Relaxed structures: amorphous Hf58Y30Al12 oxynitride with 43% N

A learned potential made each cell by melting and quenching, and DFT then relaxed it at 0 K.

A cell of the glass, with its volume free (Al5Hf23N25O34Y12), relaxed in r2SCAN+rVV10:
99
Lattice="10.9666 0 0 0 10.9666 0 0 0 10.9666" pbc="T T T"
O 7.455 7.926 0.076
Hf 4.48 2.319 0.332
O 2.068 6.056 0.291
N 10.295 9.542 0.302
Y 5.638 6.465 0.548
O 7.845 10.765 0.506
Hf 8.455 3.249 0.699
N 4.906 8.708 0.747
N 4.029 0.36 0.762
N 10.284 6.923 0.816
N 6.586 2.483 1.023
Hf 0.349 5.109 0.955
N 10.519 1.803 1.087
O 7.369 5.062 1.085
O 2.007 8.906 1.487
Hf 6.807 9.315 1.533
Hf 9.616 10.962 1.693
N 9.661 4.385 2.088
Hf 3.782 9.756 2.076
O 4.174 3.139 2.247
O 1.281 3.823 2.263
O 5.003 5.627 2.437
Hf 0.228 8.194 2.391
O 6.994 7.484 2.521
Hf 6.135 3.81 2.57
Hf 8.549 6.027 2.589
Hf 10.583 2.787 2.982
N 8.15 10.027 2.958
O 5.594 10.728 3.025
O 8.83 1.632 3.063
Y 2.994 4.916 3.108
O 10.926 10.086 3.155
N 1.545 6.86 3.39
Al 7.248 0.722 3.507
O 4.658 8.406 3.596
N 9.76 7.382 3.745
Y 3.898 1.558 3.87
N 6.176 2.317 3.93
N 7.333 5.176 4.038
O 2.722 10.173 4.044
Hf 5.95 6.764 4.193
O 0.829 1.672 4.355
Hf 2.967 7.887 4.624
Hf 8.633 8.987 4.621
O 10.541 4.241 4.746
O 2.897 3.311 4.852
N 4.07 6.108 4.914
Hf 0.261 6.305 4.972
Hf 0.956 10.722 4.991
Y 5.434 9.857 5.283
N 7.41 0.145 5.367
N 7.015 8.054 5.566
N 4.671 0.879 5.871
Hf 6.361 2.018 5.87
N 10.097 9.888 5.908
Hf 0.96 3.23 5.991
O 1.633 5.231 5.989
N 1.374 8.035 5.991
Y 8.503 4.738 6.1
Hf 3.663 4.731 6.365
O 3.983 8.588 6.383
O 9.869 6.719 6.523
Hf 8.987 0.659 6.592
O 1.847 0.413 6.694
O 10.658 1.782 6.702
N 8.073 2.602 6.941
O 5.207 3.469 6.912
Hf 10.741 8.4 7.232
O 10.39 4.202 7.426
O 2.357 3.344 7.577
Y 3.766 1.64 7.658
Hf 2.846 7.564 7.679
N 3.851 5.892 8.013
Y 7.21 7.887 7.964
N 7.666 5.75 8.086
Al 1.401 0.247 8.39
N 9.028 0.382 8.605
Hf 9.855 2.595 8.572
O 0.991 6.949 8.577
O 0.578 9.715 8.716
Y 6.336 4.082 8.798
Y 9.909 5.8 8.835
N 9.32 8.245 8.947
O 6.037 9.921 9.012
O 3 0.152 9.057
O 0.528 1.455 9.319
O 5.238 1.96 9.365
O 3.205 8.456 9.426
Al 9.921 10.035 9.49
Y 2.656 4.737 9.59
Y 7.159 0.877 9.742
N 8.219 3.037 9.699
Hf 4.361 9.985 10.06
N 0.006 4.06 10.214
O 4.81 4.589 10.452
Y 1.325 8.119 10.51
O 2.545 2.8 10.735
Al 0.813 2.39 10.807
Al 9.177 8.07 10.836

A cell of the glass, with its volume free (Al5Hf23N25O34Y12), relaxed in r2SCAN+rVV10:
99
Lattice="10.9422 0 0 0 10.9422 0 0 0 10.9422" pbc="T T T"
Hf 2.473 6.602 0.018
Al 4.342 10.167 0.026
O 5.651 0.472 0.098
Al 5.879 7.766 0.054
O 8.438 0.408 0.222
N 0.478 2.471 0.187
O 4.175 8.341 0.327
Hf 0.198 9.07 0.746
O 8.685 3.357 0.768
N 6.012 3.174 0.898
N 6.863 9.081 0.887
N 6.099 6.149 0.97
Hf 4.48 1.85 1.211
Hf 1.943 3.722 1.189
N 3.417 5.322 1.363
N 3.375 10.729 1.462
N 1.614 7.842 1.643
Y 9.847 1.652 1.775
O 0.39 10.674 1.983
Hf 6.89 10.842 2.029
Hf 7.439 4.266 2.13
Hf 3.262 8.776 2.266
Al 4.843 5.887 2.353
Y 7.718 7.658 2.423
N 9.835 8.53 2.398
N 2.985 2.523 2.5
O 0.409 4.234 2.513
N 8.733 5.773 2.572
Y 10.925 6.494 2.774
Hf 2.121 0.725 3.018
O 5.523 1.13 2.978
N 8.519 0.395 3.126
O 4.433 7.41 3.241
N 8.576 3.235 3.62
O 6.387 9.664 3.639
Hf 10.07 10.142 3.653
N 0.302 1.365 3.778
N 5.662 4.997 3.796
O 2.851 9.797 3.963
Hf 10.681 3.27 4.263
Y 3.876 3.297 4.517
O 0.88 7.039 4.634
O 7.233 7.233 4.676
Y 8.147 5.274 4.84
O 3.006 1.279 4.881
Y 4.752 10.87 4.938
Y 7.904 1.709 5.017
O 1.687 3.767 5.103
Hf 5.086 6.666 5.098
Al 7 8.904 5.114
O 10.231 4.997 5.4
O 8.555 9.664 5.401
O 0.209 9.929 5.385
O 5.744 2.487 5.629
Y 2.113 8.549 5.709
Hf 1.273 5.523 5.934
N 5.362 8.633 5.93
N 3.203 6.313 5.95
Y 1.021 1.006 6.115
N 9.954 2.246 6.068
N 7.842 4.354 6.881
O 5.303 0.092 7.049
Hf 9.815 9.361 7.03
O 2.617 10.468 6.964
O 5.539 5.9 7.082
Hf 5.919 3.695 7.322
Hf 9.733 3.782 7.336
O 3.766 3.558 7.472
N 0.681 8.191 7.454
O 9.149 7.485 7.597
Al 3.88 6.392 7.702
N 0.645 5.032 7.869
Hf 5.125 9.233 7.882
O 0.136 10.796 7.895
O 3.454 8.113 7.987
Y 3.934 1.348 8.22
O 1.643 2.058 8.302
O 8.446 10.232 8.28
Y 7.461 6.295 8.393
O 5.97 2.111 8.509
Hf 1.763 9.536 8.635
Hf 10.807 6.859 8.828
Hf 2.31 4.039 8.965
N 9.541 2.692 9.112
O 6.394 4.528 9.293
N 6.421 8.255 9.251
O 3.763 10.323 9.33
Hf 0.15 1.321 9.441
O 9.268 5.564 9.437
N 3.579 5.68 9.359
O 1.269 7.975 9.969
Y 7.341 2.202 10.147
Hf 8.067 9.539 10.095
O 9.662 8.384 10.322
O 0.847 10.506 10.282
N 3.419 3.003 10.542
Hf 10.133 4.085 10.549
Hf 4.989 4.611 10.729
N 1.025 5.214 10.65

A cell of the glass, with its volume free (Al4Hf24N26O33Y12), relaxed in r2SCAN+rVV10:
99
Lattice="11.1358 0 0 0 11.1358 0 0 0 11.1358" pbc="T T T"
N 0.723 0.311 0.073
O 0.806 2.932 0.056
Y 6.256 2.847 0.342
Hf 7.776 6.269 0.351
N 9.095 10.34 0.386
N 9.02 2.282 0.729
N 6.503 0.669 0.796
O 0.218 8.797 0.753
N 3.942 10.002 0.793
Y 4.003 7.624 0.883
Al 9.557 8.705 1.025
N 6.255 7.398 1.179
Hf 0.027 1.758 1.483
O 0.735 5.925 1.476
Y 1.786 10.189 1.723
Hf 8.212 0.236 1.835
O 3.359 5.598 1.857
N 8.763 5.598 2.031
Hf 5.126 11.078 2.07
Hf 8.77 3.642 2.349
O 10.821 3.514 2.553
O 6.616 3.614 2.598
O 2.568 8.141 2.557
O 9.076 8.284 2.629
O 4.341 1.685 2.727
Y 4.251 3.931 2.948
Hf 6.949 8.18 2.895
O 9.713 0.971 3.027
N 1.392 1.186 2.995
Hf 1.868 6.269 3.078
N 6.819 10.261 3.085
Al 9.456 6.689 3.366
N 0.543 9.598 3.663
O 3.657 10.456 3.66
O 2.003 4.417 4.029
O 5.306 8.123 3.976
Hf 0.037 0.217 4.306
N 10.998 6.285 4.349
Hf 3.113 1.191 4.354
O 9.043 3.785 4.421
Hf 11.129 4.189 4.399
O 7.935 6.824 4.386
O 4.79 5.351 4.536
Hf 2.307 9.018 4.553
Y 6.964 4.571 4.684
O 2.682 6.993 4.897
O 3.96 2.962 5.047
Y 5.58 10.169 5.185
O 1.75 0.126 5.525
Hf 4.716 7.116 5.604
O 6.961 2.791 6.029
Al 0.238 7.097 6.037
O 3.794 9.084 5.983
O 9.982 0.174 6.067
N 4.502 0.692 6.148
O 0.101 3.291 6.155
Al 5.229 2.362 6.302
O 6.437 5.821 6.349
O 1.161 8.664 6.396
Y 3.148 4.6 6.459
Hf 7.808 7.3 6.457
N 6.322 8.605 6.587
Y 9.199 2.331 6.826
N 9.796 7.773 6.839
O 1.151 5.945 7.097
Hf 10.593 9.744 7.231
Y 2.886 10.667 7.32
O 3.925 6.604 7.461
N 4.856 3.634 7.591
O 9.178 4.806 7.632
Hf 0.316 4.246 8.08
Y 6.927 4.547 8.203
O 0.758 10.884 8.439
Hf 2.342 7.573 8.547
Hf 5.722 8.231 8.512
N 7.447 6.935 8.577
N 10.606 2.434 8.712
N 2.123 3.498 8.729
O 9.349 10.264 8.718
O 8.028 2.406 8.788
Hf 9.546 6.788 8.811
N 3.672 9.104 8.911
N 0.294 8.194 9.088
O 3.074 0.843 9.165
Hf 4.063 2.689 9.185
O 5.588 1.371 9.623
Hf 1.121 1.61 9.566
N 6.269 9.755 9.567
Y 7.688 0.241 9.791
N 10.742 5.243 9.797
Hf 9.332 3.411 10.114
Hf 4.548 10.672 10.086
Hf 10.832 9.985 10.159
N 2.446 6.756 10.381
N 7.552 4.517 10.474
N 9.336 7.447 10.836
Hf 0.386 6.928 10.931
N 4.223 3.537 11.03
Y 2.273 4.569 11.107

A cell of the glass, with its volume free (Al5Hf23N25O34Y12), relaxed in r2SCAN+rVV10:
99
Lattice="11.0432 0 0 0 11.0432 0 0 0 11.0432" pbc="T T T"
N 6.682 10.805 -0.001
N 6.244 3.331 0.065
O 8.77 6.597 0.331
Hf 4.646 10.353 0.429
O 0.245 4.978 0.531
O 5.595 6.401 0.583
O 3.05 8.994 0.647
Al 10.007 11.019 0.636
Y 7.809 8.704 0.793
Hf 1.068 9.06 1.049
Y 7.4 1.498 1.209
Y 7.272 4.969 1.4
N 2.077 2.605 1.458
N 9.818 9.365 1.457
Hf 10.363 6.359 1.629
Hf 2.244 4.655 1.761
Y 4.319 2.149 1.924
O 5.865 8.899 1.887
O 9.962 1.134 1.973
O 3.085 6.454 2.309
Hf 4.938 7.147 2.388
Hf 0.9 1.485 2.625
N 0.607 7.721 2.571
N 4.202 11.039 2.572
O 1.249 10.51 2.669
O 6.478 3.132 2.794
N 9.182 5.093 2.763
O 3.882 4.083 2.954
N 7.31 0.186 3.058
O 0.883 5.183 3.196
N 6.431 6.035 3.218
Hf 5.758 10.119 3.567
Hf 10.548 9.181 3.662
Al 10.515 4.315 3.841
Hf 8.91 1.116 3.911
N 10.686 2.507 3.956
Hf 2.003 7.141 3.989
N 3.922 8.378 3.966
Hf 5.554 4.278 4.207
Hf 2.833 10.269 4.183
N 9.144 7.857 4.321
Hf 8.268 5.986 4.422
O 2.077 1.262 4.487
N 1.335 8.948 4.846
N 9.758 10.711 4.919
O 6.408 8.69 4.984
O 7.843 2.068 5.292
Al 4.908 7.733 5.416
N 9.938 4.873 5.505
O 4.651 5.97 5.48
N 7.097 4.771 5.646
N 4.272 11.007 5.714
Hf 0.415 1.858 5.765
N 5.011 2.847 5.809
O 1.44 6.36 5.793
Hf 8.27 8.827 5.902
Hf 3.303 1.902 6.192
Hf 6.434 1.275 6.548
N 1.638 3.248 6.544
Hf 8.492 3.629 6.522
O 0.617 0.077 6.769
O 9.837 1.957 6.914
Hf 0.496 4.956 6.863
Y 0.908 8.239 6.949
O 7.925 10.674 6.889
Al 9.832 10.867 6.873
O 4.686 8.437 7.008
O 7.763 7.332 7.105
O 9.962 8.978 7.109
Y 5.411 4.714 7.231
Hf 4.142 10.274 7.754
O 3.001 0.972 8.025
N 7.21 2.544 7.988
O 9.532 4.445 8.178
N 5.86 0.197 8.301
O 2.253 9.28 8.399
N 0.557 6.239 8.507
Y 6.071 7.73 8.574
O 9.752 0.088 8.664
O 4.368 6.348 8.769
Y 1.041 0.11 8.893
N 4.422 3.461 8.901
Y 8.95 6.47 8.92
Y 9.596 2.401 9.115
O 6.805 5.667 9.101
Hf 7.737 10.708 9.213
O 0.62 2.199 9.412
Hf 5.644 2.044 9.568
O 7.894 8.72 9.574
O 4.693 9.154 9.66
Y 3.003 7.747 9.814
Y 2.559 2.74 10.066
Hf 4.923 5.01 10.22
Al 1.059 5.766 10.207
O 8.899 1.014 10.705
N 4.107 1.158 10.837
N 2.794 5.085 10.754
O 0.929 7.463 10.87
O 0.57 10.763 11.018

A cell of the glass, with its volume free (Al5Hf22N25O32Y12), relaxed in r2SCAN+rVV10:
96
Lattice="10.9367 0 0 0 10.9367 0 0 0 10.9367" pbc="T T T"
O 10.823 6.088 0.134
O 8.984 0.834 0.369
O 3.201 5.515 0.375
Y 8.954 4.979 0.504
Y 7.129 7.988 0.614
O 9.022 9.196 0.615
N 6.1 0.573 0.708
Hf 10.612 2.08 0.782
Al 2.62 1.616 0.902
Hf 1.351 5.052 1.149
O 4.845 9.265 1.385
O 4.056 2.472 1.509
O 5.841 6.482 1.539
Y 3.714 7.35 1.533
Hf 6.08 2.565 1.629
Y 10.459 7.748 1.703
N 10.535 3.862 1.917
O 7.732 3.906 2.053
O 8.519 6.632 2.126
Hf 8.63 10.857 2.145
N 1.548 6.894 2.243
N 1.499 1.272 2.299
Al 5.762 10.513 2.254
O 7.169 9.503 2.697
N 9.918 1.425 3.011
Hf 6.838 5.611 3.043
N 7.167 1.384 3.079
N 2.177 4.311 3.104
N 10 9.521 3.15
O 5.51 4.005 3.168
Hf 0.692 2.99 3.457
Hf 8.571 2.867 3.597
O 4.817 0.047 3.687
Hf 0.452 10.872 3.745
Y 3.703 2.819 3.758
Hf 2.183 6.189 4.081
N 3.967 7.244 4.147
O 6.802 7.128 4.41
O 8.211 4.774 4.646
Y 8.289 8.741 4.628
O 1.801 9.712 4.754
Hf 6.194 0.98 4.967
Y 3.844 9.363 5.028
N 1.743 1.977 5.149
O 10.664 3.879 5.097
N 0.668 6.807 5.35
O 7.865 2.256 5.449
Al 5.337 6.836 5.364
O 4.999 2.552 5.608
Hf 9.791 5.756 5.804
N 7.481 10.503 5.762
N 10.521 10.884 5.766
N 2.735 5.033 6.04
O 5.737 5.253 6.045
O 4.877 10.887 6.323
Al 0.954 0.911 6.44
Hf 1.343 3.55 6.449
Y 0.376 8.816 6.431
Hf 7.265 3.937 6.609
N 9.281 7.685 6.603
Hf 8.887 0.742 6.721
O 5.203 8.035 6.666
Al 1.642 6.284 6.914
Hf 4.325 4.118 7.066
N 8.622 5.13 7.484
O 1.944 0.033 7.617
N 0.189 2.197 7.617
O 2.23 7.81 7.594
N 0.247 5.327 7.691
Y 6.488 9.678 7.693
O 8.355 2.477 7.792
Hf 4.001 0.822 7.889
N 3.003 2.725 7.994
O 5.95 3.31 8.02
Hf 9.869 3.67 8.377
O 3.905 9.777 8.523
N 8.423 10.762 8.485
O 4.191 5.376 8.637
Hf 9.679 6.926 8.569
Y 4.171 7.525 8.686
O 5.726 0.529 8.883
N 10.881 8.675 8.95
Hf 1.51 1.837 9.272
Hf 1.851 9.667 9.354
Y 7.403 1.768 9.709
O 5.942 8.652 9.737
Hf 9.724 10.153 9.899
O 8.326 6.779 10.031
N 0.505 0.252 10.22
N 3.154 0.677 10.206
Y 4.071 3.899 10.246
N 9.53 3.18 10.256
O 3.021 8.512 10.524
Hf 4.782 10.288 10.502
O 6.212 3.388 10.776
N 1.654 3.037 10.91

A cell of the glass, with its volume free (Al5Hf23N25O34Y12), relaxed in r2SCAN+rVV10:
99
Lattice="10.9935 0 0 0 10.9935 0 0 0 10.9935" pbc="T T T"
N 2.669 1.377 0.245
Hf 4.681 8.717 0.189
Hf 9.548 2.068 0.314
N 5.552 3.428 0.326
Hf 4.857 5.516 0.422
N 2.772 9.494 0.386
N 8.406 3.879 0.479
N 0.14 3.421 0.749
Hf 9.891 5.405 0.663
N 6.011 7.271 0.738
Hf 1.782 4.741 0.95
O 5.189 10.593 1.131
Al 3.393 10.963 1.291
Y 1.636 7.844 1.4
Y 9.397 9.625 1.35
N 7.647 0.972 1.62
Hf 1.345 1.906 1.723
O 10.482 0.873 1.766
O 3.329 5.922 1.836
O 9.003 6.943 1.811
Y 6.717 3.095 2.15
O 7.373 9.048 2.255
O 5.763 5.182 2.436
Hf 7.012 7.055 2.445
N 0.392 5.731 2.476
N 2.362 3.51 2.664
N 10.99 8.757 2.651
N 2.421 0.445 2.803
Al 6.775 10.629 2.822
O 2.852 8.611 3.169
Hf 4.093 4.598 3.546
N 4.966 2.719 3.63
Hf 10.174 7.088 3.644
Y 9.249 1.305 3.704
Hf 1.184 9.94 3.855
Hf 0.962 4.397 3.954
O 8.244 5.691 3.97
O 5.715 7.502 3.986
N 5.248 10.755 3.97
O 10.376 3.21 4.159
Hf 3.566 1.239 4.28
N 8.007 10.627 4.345
Hf 4.312 8.919 4.467
N 10.909 0.291 4.798
O 2.614 5.363 4.89
O 8.911 8 4.943
N 7.676 2.67 5.132
Al 5.872 2.89 5.247
O 10.875 5.738 5.228
Hf 8.967 4.303 5.343
O 2.836 10.465 5.292
N 2.343 2.589 5.442
N 0.693 8.487 5.427
Y 7.141 7.192 5.664
Hf 6.572 10.871 5.67
N 5.081 4.413 5.857
O 3.376 7.893 5.981
Y 9.626 9.75 5.962
Hf 1.611 6.769 6.126
O 5.762 9.14 6.203
O 5.254 1.438 6.348
Y 0.497 1.721 6.383
Hf 3.173 3.978 6.686
O 7.82 5.288 6.692
O 9.873 3.112 6.886
Hf 1.772 9.602 6.883
O 8.122 0.056 7.199
O 1.594 5.078 7.466
Y 8.101 2.176 7.598
Hf 6.02 5.128 7.705
N 0.255 10.662 7.694
O 6.336 7.143 7.751
Al 4.354 0.993 7.898
O 4.055 5.678 7.905
Y 4.426 8.229 7.938
O 3.334 10.496 8
N 1.797 7.795 8.056
O 9.073 8.677 8.133
O 3.412 2.536 8.162
O 6.756 3.467 8.596
Hf 9.508 10.534 9.117
Hf 2.416 5.982 9.185
Y 10.71 7.618 9.177
N 5.304 1.112 9.426
Y 7.401 7.672 9.639
O 5.637 9.281 9.585
O 8.242 1.307 9.754
O 6.315 5.555 9.812
O 10.723 1.116 9.942
Y 1.542 10.727 9.884
O 9.129 6.394 10.084
O 3.854 7.158 10.115
Hf 4.014 2.559 10.231
Al 7.002 3.964 10.284
N 3.173 4.487 10.426
N 10.724 9.405 10.442
O 8.025 9.773 10.459
Hf 6.63 0.269 10.675
N 0.871 6.202 10.693
